Relaxed crystal structures

NaInP2O7 (P21/c), relaxed in r2SCAN:
{"group": "P2_1/c", "cell": {"a": 7.513, "b": 8.16, "c": 9.863, "beta": 112.21}, "sites": [["Na", "4e", 0.2163, 0.0187, 0.2148], ["In", "4e", 0.2458, 0.0038, 0.7499], ["P", "4e", 0.1724, 0.7174, 0.9536], ["P", "4e", 0.4255, 0.2482, 0.0386], ["O", "4e", 0.0402, 0.5883, 0.8579], ["O", "4e", 0.1233, 0.6086, 0.3938], ["O", "4e", 0.1998, 0.7139, 0.1142], ["O", "4e", 0.3209, 0.2248, 0.8748], ["O", "4e", 0.325, 0.1275, 0.596], ["O", "4e", 0.3705, 0.6667, 0.9359], ["O", "4e", 0.4686, 0.0885, 0.1258]]}

AgInP2O7 (P21/c), relaxed in r2SCAN:
{"group": "P2_1/c", "cell": {"a": 7.504, "b": 8.304, "c": 9.858, "beta": 111.92}, "sites": [["Ag", "4e", 0.2023, 0.0294, 0.1897], ["In", "4e", 0.2451, 0.004, 0.7461], ["P", "4e", 0.1768, 0.7114, 0.9485], ["P", "4e", 0.4216, 0.2476, 0.0376], ["O", "4e", 0.0441, 0.5888, 0.8465], ["O", "4e", 0.1346, 0.6146, 0.394], ["O", "4e", 0.1937, 0.7032, 0.1065], ["O", "4e", 0.3245, 0.2155, 0.8752], ["O", "4e", 0.3093, 0.1333, 0.588], ["O", "4e", 0.3787, 0.6628, 0.9373], ["O", "4e", 0.4711, 0.0936, 0.1305]]}

Zn2P2O7 (P21/c), relaxed in r2SCAN:
{"group": "P2_1/c", "cell": {"a": 6.968, "b": 8.3, "c": 9.052, "beta": 113.08}, "sites": [["Zn", "4e", 0.2317, 0.9313, 0.1106], ["Zn", "4e", 0.6977, 0.4406, 0.8212], ["P", "4e", 0.9411, 0.7654, 0.7611], ["P", "4e", 0.5311, 0.7727, 0.469], ["O", "4e", 0.7485, 0.8228, 0.6032], ["O", "4e", 0.3733, 0.7625, 0.5479], ["O", "4e", 0.1215, 0.7575, 0.7055], ["O", "4e", 0.9741, 0.9024, 0.8813], ["O", "4e", 0.8931, 0.6072, 0.8187], ["O", "4e", 0.4846, 0.9102, 0.3485], ["O", "4e", 0.5513, 0.6104, 0.3964]]}

Zn2P2O7 (P21/c), relaxed in r2SCAN:
{"group": "P2_1/c", "cell": {"a": 4.551, "b": 9.69, "c": 5.524, "beta": 99.4}, "sites": [["Zn", "4e", 0.8727, 0.3332, 0.1152], ["P", "4e", 0.3541, 0.3934, 0.6609], ["O", "2b", 0.5, 0.5, 0.5], ["O", "4e", 0.2138, 0.4724, 0.849], ["O", "4e", 0.1205, 0.3135, 0.4847], ["O", "4e", 0.6087, 0.3003, 0.7785]]}

Mg2P2O7 (P21/c), relaxed in r2SCAN:
{"group": "P2_1/c", "cell": {"a": 4.512, "b": 9.947, "c": 5.226, "beta": 97.77}, "sites": [["Mg", "4e", 0.8997, 0.3443, 0.0902], ["P", "4e", 0.3569, 0.388, 0.6565], ["O", "2b", 0.5, 0.5, 0.5], ["O", "4e", 0.2093, 0.4583, 0.866], ["O", "4e", 0.1225, 0.3188, 0.4633], ["O", "4e", 0.6162, 0.2982, 0.7637]]}

Cd2P2O7 (C2/m), relaxed in PBE0:
{"group": "C2/m", "cell": {"a": 6.827, "b": 8.937, "c": 4.624, "beta": 101.68}, "sites": [["Cd", "4h", 0, 0.3077, 0.5], ["P", "4i", 0.2125, 0, 0.9112], ["O", "2a", 0, 0, 0], ["O", "4i", 0.3637, 0, 0.2009], ["O", "8j", 0.2238, 0.1417, 0.733]]}

CdZnP2O7 (C2), relaxed in r2SCAN:
{"group": "C2", "cell": {"a": 6.643, "b": 8.537, "c": 4.534, "beta": 101.58}, "sites": [["Zn", "2b", 0, 0.308, 0.5], ["Cd", "2b", 0, 0.6947, 0.5], ["P", "4c", 0.2135, 0.9888, 0.9114], ["O", "2a", 0, 0.9404, 0], ["O", "4c", 0.3674, 0.9941, 0.2083], ["O", "4c", 0.1944, 0.1434, 0.7435], ["O", "4c", 0.2517, 0.8503, 0.7154]]}

CaZnP2O7 (C2), relaxed in r2SCAN:
{"group": "C2", "cell": {"a": 6.64, "b": 8.573, "c": 4.56, "beta": 99.53}, "sites": [["Zn", "2b", 0, 0.308, 0.5], ["Ca", "2b", 0, 0.6973, 0.5], ["P", "4c", 0.2156, 0.9886, 0.9134], ["O", "2a", 0, 0.9324, 0], ["O", "4c", 0.3604, 0.998, 0.206], ["O", "4c", 0.193, 0.1421, 0.7446], ["O", "4c", 0.2606, 0.8525, 0.7182]]}

Zn2P2O7 (Pmn21), relaxed in r2SCAN:
{"group": "Pmn2_1", "cell": {"a": 12.152, "b": 5.4, "c": 5.26}, "sites": [["Zn", "4b", 0.2479, 0.6906, 0], ["P", "4b", 0.3801, 0.1964, 0.0011], ["O", "2a", 0, 0.735, 0.3988], ["O", "4b", 0.3588, 0.9301, 0.9324], ["O", "4b", 0.3753, 0.2625, 0.2784], ["O", "4b", 0.197, 0.6279, 0.347]]}

Cd2P2O7 (P41212), relaxed in r2SCAN:
{"group": "P4_12_12", "cell": {"a": 6.626, "c": 11.732}, "sites": [["Cd", "8b", 0.8873, 0.3496, 0.1392], ["P", "8b", 0.9095, 0.1521, 0.6238], ["O", "4a", 0.3166, 0.3166, 0], ["O", "8b", 0.0598, 0.9799, 0.6303], ["O", "8b", 0.0371, 0.3345, 0.5851], ["O", "8b", 0.7199, 0.1299, 0.5525]]}

MgHgP2O7 (C2), relaxed in r2SCAN:
{"group": "C2", "cell": {"a": 6.727, "b": 8.546, "c": 4.559, "beta": 101.91}, "sites": [["Mg", "2b", 0, 0.308, 0.5], ["Hg", "2b", 0, 0.6972, 0.5], ["P", "4c", 0.2082, 0.985, 0.9145], ["O", "2a", 0, 0.9247, 0], ["O", "4c", 0.3631, 0.9885, 0.2094], ["O", "4c", 0.175, 0.14, 0.7552], ["O", "4c", 0.2575, 0.8514, 0.7155]]}
